Relaxed structures from a DFT study of butanal adsorbed on bare Co(0001)

They can include metastable forms and reference structures, such as a clean host or a free molecule. Learned potentials proposed many of the starting structures, and made any amorphous part.

A slab (C4Co64H8O, net moment 115.2 μB), relaxed in r2SCAN+rVV10 with the first 32 atoms held:
77
Lattice="9.8533 0 0 -4.9267 8.5332 0 0 0 27" pbc="T T F"
Co 0 1.422 5
Co 2.463 1.422 5
Co 4.927 1.422 5
Co 7.39 1.422 5
Co -1.232 3.555 5
Co 1.232 3.555 5
Co 3.695 3.555 5
Co 6.158 3.555 5
Co -2.463 5.689 5
Co 0 5.689 5
Co 2.463 5.689 5
Co 4.927 5.689 5
Co -3.695 7.822 5
Co -1.232 7.822 5
Co 1.232 7.822 5
Co 3.695 7.822 5
Co 1.232 0.711 7.001
Co 3.695 0.711 7.001
Co 6.158 0.711 7.001
Co 8.622 0.711 7.001
Co 0 2.844 7.001
Co 2.463 2.844 7.001
Co 4.927 2.844 7.001
Co 7.39 2.844 7.001
Co -1.232 4.978 7.001
Co 1.232 4.978 7.001
Co 3.695 4.978 7.001
Co 6.158 4.978 7.001
Co -2.463 7.111 7.001
Co 0 7.111 7.001
Co 2.463 7.111 7.001
Co 4.927 7.111 7.001
Co -1.278 3.578 9.048
Co -0.044 5.709 9.05
Co -0.029 1.437 9.07
Co 2.424 1.443 9.109
Co 4.876 1.44 9.067
Co 7.346 1.444 9.053
Co 1.198 3.569 9.066
Co 3.644 3.57 9.07
Co 6.115 3.576 9.056
Co -2.507 5.712 9.053
Co 2.419 5.712 9.055
Co 4.884 5.709 9.051
Co 1.189 7.843 9.055
Co 3.646 7.841 9.057
Co -3.735 7.858 9.082
Co -1.277 7.851 9.07
Co 6.128 0.727 10.977
Co 8.583 0.728 10.977
Co -0.068 2.885 10.963
Co 4.922 2.882 10.973
Co 7.354 2.856 10.984
Co -1.262 4.998 10.98
Co 1.194 4.999 10.973
Co 3.657 5 10.978
Co 6.113 4.998 10.98
Co -2.495 7.097 10.982
Co -0.028 7.123 10.971
Co 2.423 7.125 10.985
Co 4.877 7.128 10.977
Co 1.135 0.702 11.107
Co 3.708 0.701 11.057
Co 2.419 2.911 11.069
O 2.505 1.459 12.468
C 1.462 0.795 13.064
H -2.493 7.419 13.227
H 0.764 1.477 13.556
C -3.101 8.104 13.845
H -4.017 7.562 14.102
H 3.518 0.475 14.81
C -2.296 8.441 15.106
H -1.277 6.536 15.23
H 2.034 0.565 15.748
C -1.891 7.183 15.86
H -2.768 6.61 16.169
H -1.315 7.426 16.755

A slab (C4Co64H8O, net moment 115.4 μB), relaxed in r2SCAN+rVV10 with the first 32 atoms held:
77
Lattice="9.8533 0 0 -4.9267 8.5332 0 0 0 27" pbc="T T F"
Co 0 1.422 5
Co 2.463 1.422 5
Co 4.927 1.422 5
Co 7.39 1.422 5
Co -1.232 3.555 5
Co 1.232 3.555 5
Co 3.695 3.555 5
Co 6.158 3.555 5
Co -2.463 5.689 5
Co 0 5.689 5
Co 2.463 5.689 5
Co 4.927 5.689 5
Co -3.695 7.822 5
Co -1.232 7.822 5
Co 1.232 7.822 5
Co 3.695 7.822 5
Co 1.232 0.711 7.001
Co 3.695 0.711 7.001
Co 6.158 0.711 7.001
Co 8.622 0.711 7.001
Co 0 2.844 7.001
Co 2.463 2.844 7.001
Co 4.927 2.844 7.001
Co 7.39 2.844 7.001
Co -1.232 4.978 7.001
Co 1.232 4.978 7.001
Co 3.695 4.978 7.001
Co 6.158 4.978 7.001
Co -2.463 7.111 7.001
Co 0 7.111 7.001
Co 2.463 7.111 7.001
Co 4.927 7.111 7.001
Co 3.661 3.573 9.047
Co -2.5 5.711 9.048
Co 2.428 5.708 9.045
Co -0.038 1.445 9.111
Co 2.412 1.431 9.079
Co 4.89 1.442 9.055
Co 7.367 1.439 9.069
Co -1.26 3.57 9.068
Co 1.188 3.57 9.064
Co 6.123 3.575 9.053
Co -0.037 5.711 9.056
Co 4.891 5.713 9.054
Co -1.261 7.84 9.057
Co 1.194 7.843 9.052
Co -3.738 7.857 9.085
Co 3.667 7.851 9.077
Co 3.67 0.722 10.984
Co 6.127 0.725 10.976
Co 2.459 2.882 10.965
Co 4.896 2.853 10.984
Co 7.328 2.878 10.973
Co -1.263 5.003 10.976
Co 1.202 5 10.973
Co 3.653 4.989 10.969
Co 6.136 4.992 10.97
Co -2.479 7.129 10.973
Co -0.024 7.124 10.985
Co 2.422 7.125 10.965
Co 4.897 7.091 11.001
Co 1.259 0.71 11.12
Co 8.558 0.705 11.062
Co -0.035 2.921 11.062
O -0.057 1.516 12.495
H 5.289 6.864 12.942
C 1.097 1.067 13.082
H 1.753 1.89 13.381
H 3.944 7.782 13.665
C 4.947 7.394 13.863
C -3.943 8.531 14.134
H -2.935 8.145 14.318
H 4.22 5.543 14.712
C 4.906 6.352 14.969
H 0.673 0.502 15.063
H 5.894 5.917 15.133
H 4.569 6.794 15.91

A slab (C4Co64H8O, net moment 115.5 μB), relaxed in r2SCAN+rVV10 with the first 32 atoms held:
77
Lattice="9.8533 0 0 -4.9267 8.5332 0 0 0 27" pbc="T T F"
Co 0 1.422 5
Co 2.463 1.422 5
Co 4.927 1.422 5
Co 7.39 1.422 5
Co -1.232 3.555 5
Co 1.232 3.555 5
Co 3.695 3.555 5
Co 6.158 3.555 5
Co -2.463 5.689 5
Co 0 5.689 5
Co 2.463 5.689 5
Co 4.927 5.689 5
Co -3.695 7.822 5
Co -1.232 7.822 5
Co 1.232 7.822 5
Co 3.695 7.822 5
Co 1.232 0.711 7.001
Co 3.695 0.711 7.001
Co 6.158 0.711 7.001
Co 8.622 0.711 7.001
Co 0 2.844 7.001
Co 2.463 2.844 7.001
Co 4.927 2.844 7.001
Co 7.39 2.844 7.001
Co -1.232 4.978 7.001
Co 1.232 4.978 7.001
Co 3.695 4.978 7.001
Co 6.158 4.978 7.001
Co -2.463 7.111 7.001
Co 0 7.111 7.001
Co 2.463 7.111 7.001
Co 4.927 7.111 7.001
Co 2.428 1.444 9.04
Co 7.343 1.444 9.048
Co -0.044 5.711 9.048
Co -0.044 1.446 9.057
Co 4.885 1.449 9.056
Co -1.271 3.58 9.051
Co 1.188 3.576 9.054
Co 3.652 3.595 9.07
Co 6.118 3.597 9.073
Co -2.519 5.704 9.075
Co 2.433 5.708 9.065
Co 4.882 5.712 9.145
Co -3.74 7.841 9.055
Co -1.273 7.839 9.059
Co 1.187 7.842 9.059
Co 3.66 7.838 9.059
Co 3.655 0.725 10.977
Co 6.127 0.724 10.984
Co 8.582 0.743 10.974
Co 1.205 0.758 10.964
Co 4.904 2.833 10.962
Co -0.041 2.869 10.982
Co 2.417 2.852 10.967
Co 7.359 2.86 10.962
Co -1.273 4.992 10.977
Co 1.196 4.998 10.972
Co -2.49 7.129 10.975
Co -0.035 7.117 10.984
Co 2.425 7.126 10.972
Co 4.908 7.206 11.045
Co 3.615 4.95 11.109
Co 6.124 5 11.15
O 4.866 4.949 12.7
C 5.505 6.139 12.77
H 4.753 7.03 12.765
H -1.782 5.081 13.299
H -2.869 7.293 13.769
C -3.398 6.346 13.93
C -2.409 5.22 14.195
H 6.906 4.279 14.333
H 5.832 6.487 14.826
H -0.942 6.435 15.224
C -1.512 5.517 15.386
H -0.8 4.706 15.55
H -2.097 5.641 16.3

A slab (C4Co64H8O, net moment 115.6 μB), relaxed in r2SCAN+rVV10 with the first 32 atoms held:
77
Lattice="9.8533 0 0 -4.9267 8.5332 0 0 0 27" pbc="T T F"
Co 0 1.422 5
Co 2.463 1.422 5
Co 4.927 1.422 5
Co 7.39 1.422 5
Co -1.232 3.555 5
Co 1.232 3.555 5
Co 3.695 3.555 5
Co 6.158 3.555 5
Co -2.463 5.689 5
Co 0 5.689 5
Co 2.463 5.689 5
Co 4.927 5.689 5
Co -3.695 7.822 5
Co -1.232 7.822 5
Co 1.232 7.822 5
Co 3.695 7.822 5
Co 1.232 0.711 7.001
Co 3.695 0.711 7.001
Co 6.158 0.711 7.001
Co 8.622 0.711 7.001
Co 0 2.844 7.001
Co 2.463 2.844 7.001
Co 4.927 2.844 7.001
Co 7.39 2.844 7.001
Co -1.232 4.978 7.001
Co 1.232 4.978 7.001
Co 3.695 4.978 7.001
Co 6.158 4.978 7.001
Co -2.463 7.111 7.001
Co 0 7.111 7.001
Co 2.463 7.111 7.001
Co 4.927 7.111 7.001
Co 2.422 1.448 9.048
Co 4.885 1.451 9.046
Co -0.039 5.709 9.047
Co -3.737 7.845 9.045
Co 1.193 7.844 9.045
Co -0.041 1.444 9.108
Co 7.361 1.441 9.103
Co -1.266 3.57 9.108
Co 1.184 3.573 9.052
Co 3.655 3.584 9.055
Co 6.138 3.568 9.072
Co -2.508 5.708 9.053
Co 2.425 5.713 9.054
Co 4.884 5.709 9.058
Co -1.273 7.847 9.061
Co 3.656 7.856 9.053
Co 1.235 0.708 10.969
Co 3.661 0.734 10.981
Co 6.078 0.7 10.963
Co 2.423 2.863 10.974
Co 4.884 2.862 10.981
Co -1.26 5.049 10.972
Co 1.202 4.991 10.972
Co 3.649 5.003 10.984
Co 6.112 5.003 10.988
Co -2.5 7.136 10.974
Co -0.027 7.129 10.98
Co 2.437 7.139 10.978
Co 4.884 7.145 10.97
Co 8.568 0.721 11.097
Co -0.014 2.879 11.079
Co 7.295 2.894 11.118
O -1.255 2.18 12.512
C 7.544 2.834 13.091
H -1.264 4.69 13.27
H 6.055 5.105 13.256
H 6.837 2.153 13.57
C -1.993 4.09 13.844
H -2.231 6.852 14.089
C 6.638 4.932 14.178
H -1.474 3.812 14.775
H 5.971 4.371 14.842
C -2.847 6.275 14.785
H -3.737 6.865 15.007
H -2.28 6.152 15.711

A slab (C4Co64H8O, net moment 115.3 μB), relaxed in r2SCAN+rVV10 with the first 32 atoms held:
77
Lattice="9.8533 0 0 -4.9267 8.5332 0 0 0 27" pbc="T T F"
Co 0 1.422 5
Co 2.463 1.422 5
Co 4.927 1.422 5
Co 7.39 1.422 5
Co -1.232 3.555 5
Co 1.232 3.555 5
Co 3.695 3.555 5
Co 6.158 3.555 5
Co -2.463 5.689 5
Co 0 5.689 5
Co 2.463 5.689 5
Co 4.927 5.689 5
Co -3.695 7.822 5
Co -1.232 7.822 5
Co 1.232 7.822 5
Co 3.695 7.822 5
Co 1.232 0.711 7.001
Co 3.695 0.711 7.001
Co 6.158 0.711 7.001
Co 8.622 0.711 7.001
Co 0 2.844 7.001
Co 2.463 2.844 7.001
Co 4.927 2.844 7.001
Co 7.39 2.844 7.001
Co -1.232 4.978 7.001
Co 1.232 4.978 7.001
Co 3.695 4.978 7.001
Co 6.158 4.978 7.001
Co -2.463 7.111 7.001
Co 0 7.111 7.001
Co 2.463 7.111 7.001
Co 4.927 7.111 7.001
Co -0.043 1.443 9.051
Co 2.422 1.446 9.063
Co 4.886 1.446 9.062
Co 7.352 1.443 9.052
Co -1.271 3.599 9.085
Co 1.196 3.577 9.053
Co 3.654 3.578 9.063
Co 6.113 3.577 9.051
Co -2.485 5.702 9.091
Co -0.056 5.704 9.088
Co 2.422 5.715 9.054
Co 4.886 5.714 9.054
Co -3.737 7.844 9.054
Co 1.193 7.844 9.054
Co 3.654 7.845 9.069
Co -1.272 7.851 9.054
Co 1.196 0.732 10.988
Co 3.661 0.734 10.99
Co 6.124 0.73 10.989
Co 8.588 0.732 10.994
Co -0.026 2.845 10.965
Co 7.346 2.845 10.964
Co 2.429 2.863 10.992
Co 4.891 2.861 10.989
Co 1.211 4.994 10.974
Co 3.657 4.997 10.986
Co 6.104 4.996 10.969
Co -2.506 7.148 10.971
Co -0.027 7.145 10.975
Co 2.427 7.13 10.993
Co 4.889 7.132 10.989
Co -1.261 4.992 11.15
O -1.469 5.005 13.159
H -0.582 3.312 13.798
H 5.854 4.868 13.81
C -1.222 4.182 14.032
C 5.715 5.013 14.884
H 4.969 5.8 15.006
H -2.45 6.324 15.169
H 5.3 4.088 15.291
C -1.762 4.308 15.41
C -2.829 5.383 15.573
H 7.721 3.316 15.703
H -0.895 4.482 16.064
H -3.002 5.542 16.641

The free adsorbate (C4H8O), relaxed in r2SCAN+rVV10:
13
C4H8O
C 0.642 -1.063 1.288
C 0.324 0.22 0.534
C -0.39 -0.054 -0.795
C -0.773 1.228 -1.47
O -0.38 1.588 -2.55
H 1.16 -0.852 2.225
H 1.28 -1.719 0.693
H -0.27 -1.613 1.525
H -0.301 0.871 1.153
H 1.246 0.774 0.333
H -1.311 -0.615 -0.591
H 0.233 -0.643 -1.469
H -1.461 1.877 -0.877

A slab (C4Co64H8O, net moment 103.7 μB), relaxed in rev-vdW-DF2 with the first 32 atoms held:
77
Lattice="9.8918 0 0 -4.9459 8.5665 0 0 0 27.1053" pbc="T T F"
Co 0 1.428 5.019
Co 2.473 1.428 5.019
Co 4.946 1.428 5.019
Co 7.419 1.428 5.019
Co -1.237 3.569 5.019
Co 1.237 3.569 5.019
Co 3.709 3.569 5.019
Co 6.182 3.569 5.019
Co -2.473 5.711 5.019
Co 0 5.711 5.019
Co 2.473 5.711 5.019
Co 4.946 5.711 5.019
Co -3.709 7.853 5.019
Co -1.237 7.853 5.019
Co 1.237 7.853 5.019
Co 3.709 7.853 5.019
Co 1.237 0.714 7.028
Co 3.709 0.714 7.028
Co 6.182 0.714 7.028
Co 8.656 0.714 7.028
Co 0 2.855 7.028
Co 2.473 2.855 7.028
Co 4.946 2.855 7.028
Co 7.419 2.855 7.028
Co -1.237 4.997 7.028
Co 1.237 4.997 7.028
Co 3.709 4.997 7.028
Co 6.182 4.997 7.028
Co -2.473 7.139 7.028
Co 0 7.139 7.028
Co 2.473 7.139 7.028
Co 4.946 7.139 7.028
Co 0.019 1.416 9.075
Co 2.48 1.421 9.086
Co 4.949 1.418 9.075
Co 7.425 1.423 9.065
Co -1.232 3.566 9.059
Co 1.253 3.558 9.075
Co 3.709 3.558 9.079
Co 6.191 3.565 9.062
Co -2.465 5.705 9.06
Co 0.007 5.704 9.06
Co 2.48 5.705 9.064
Co 4.952 5.704 9.062
Co 1.244 7.846 9.063
Co 3.713 7.846 9.062
Co -3.701 7.863 9.08
Co -1.227 7.856 9.075
Co 6.195 0.704 11.008
Co 8.652 0.706 11.003
Co 7.425 2.848 11.01
Co -0.034 2.869 10.989
Co 4.988 2.872 10.997
Co -1.228 4.992 11.007
Co 1.239 4.998 11.005
Co 3.713 4.997 11.008
Co 6.181 4.993 11.004
Co -2.469 7.095 10.997
Co 0.015 7.127 11.003
Co 2.476 7.131 11.012
Co 4.938 7.128 10.997
Co 1.187 0.682 11.113
Co 3.768 0.677 11.063
Co 2.466 2.902 11.075
O 2.57 1.452 12.475
C 1.517 0.778 13.064
H -2.474 7.415 13.207
H 0.813 1.464 13.562
C -3.066 8.113 13.844
H -3.993 7.578 14.111
H 3.609 0.422 14.792
C -2.236 8.429 15.098
H -1.236 6.5 15.201
H 2.129 0.531 15.757
C -1.839 7.159 15.845
H -2.726 6.592 16.166
H -1.244 7.392 16.74

A slab (C4Co64H8O, net moment 105.7 μB), relaxed in vdW-DF2 with the first 32 atoms held:
77
Lattice="10.2031 0 0 -5.1016 8.8362 0 0 0 27.9585" pbc="T T F"
Co 0 1.472 5.178
Co 2.55 1.472 5.178
Co 5.102 1.472 5.178
Co 7.652 1.472 5.178
Co -1.276 3.681 5.178
Co 1.276 3.681 5.178
Co 3.826 3.681 5.178
Co 6.377 3.681 5.178
Co -2.55 5.891 5.178
Co 0 5.891 5.178
Co 2.55 5.891 5.178
Co 5.102 5.891 5.178
Co -3.826 8.1 5.178
Co -1.276 8.1 5.178
Co 1.276 8.1 5.178
Co 3.826 8.1 5.178
Co 1.276 0.736 7.249
Co 3.826 0.736 7.249
Co 6.377 0.736 7.249
Co 8.928 0.736 7.249
Co 0 2.945 7.249
Co 2.55 2.945 7.249
Co 5.102 2.945 7.249
Co 7.652 2.945 7.249
Co -1.276 5.155 7.249
Co 1.276 5.155 7.249
Co 3.826 5.155 7.249
Co 6.377 5.155 7.249
Co -2.55 7.363 7.249
Co 0 7.363 7.249
Co 2.55 7.363 7.249
Co 5.102 7.363 7.249
Co -1.268 3.676 9.343
Co 6.39 3.676 9.348
Co -2.539 5.88 9.341
Co 0.01 5.882 9.345
Co 5.112 5.881 9.346
Co 3.833 8.092 9.349
Co 0.028 1.457 9.371
Co 2.555 1.46 9.399
Co 5.104 1.461 9.368
Co 7.661 1.468 9.35
Co 1.296 3.667 9.365
Co 3.827 3.666 9.369
Co 2.561 5.884 9.351
Co -3.814 8.114 9.37
Co -1.262 8.105 9.363
Co 1.287 8.092 9.351
Co 8.926 0.726 11.346
Co -0.037 2.963 11.328
Co 5.16 2.967 11.338
Co -1.261 5.15 11.35
Co 1.281 5.157 11.347
Co 6.38 5.154 11.348
Co -2.541 7.308 11.325
Co 0.019 7.349 11.346
Co 5.097 7.352 11.34
Co 3.908 0.684 11.426
Co 6.398 0.726 11.353
Co 7.664 2.934 11.354
Co 2.552 3.021 11.428
Co 3.836 5.158 11.351
Co 2.558 7.355 11.357
Co 1.2 0.685 11.518
O 2.684 1.54 12.875
C 1.615 0.927 13.514
H -2.582 7.831 13.839
H 0.926 1.651 13.953
C -3.158 8.579 14.398
H -4.096 8.101 14.7
H 3.671 0.669 15.325
C 2.761 0.158 15.653
H -1.374 7.062 15.959
H 2.182 0.881 16.238
C -1.976 7.778 16.525
H -2.873 7.26 16.873
H -1.401 8.083 17.402
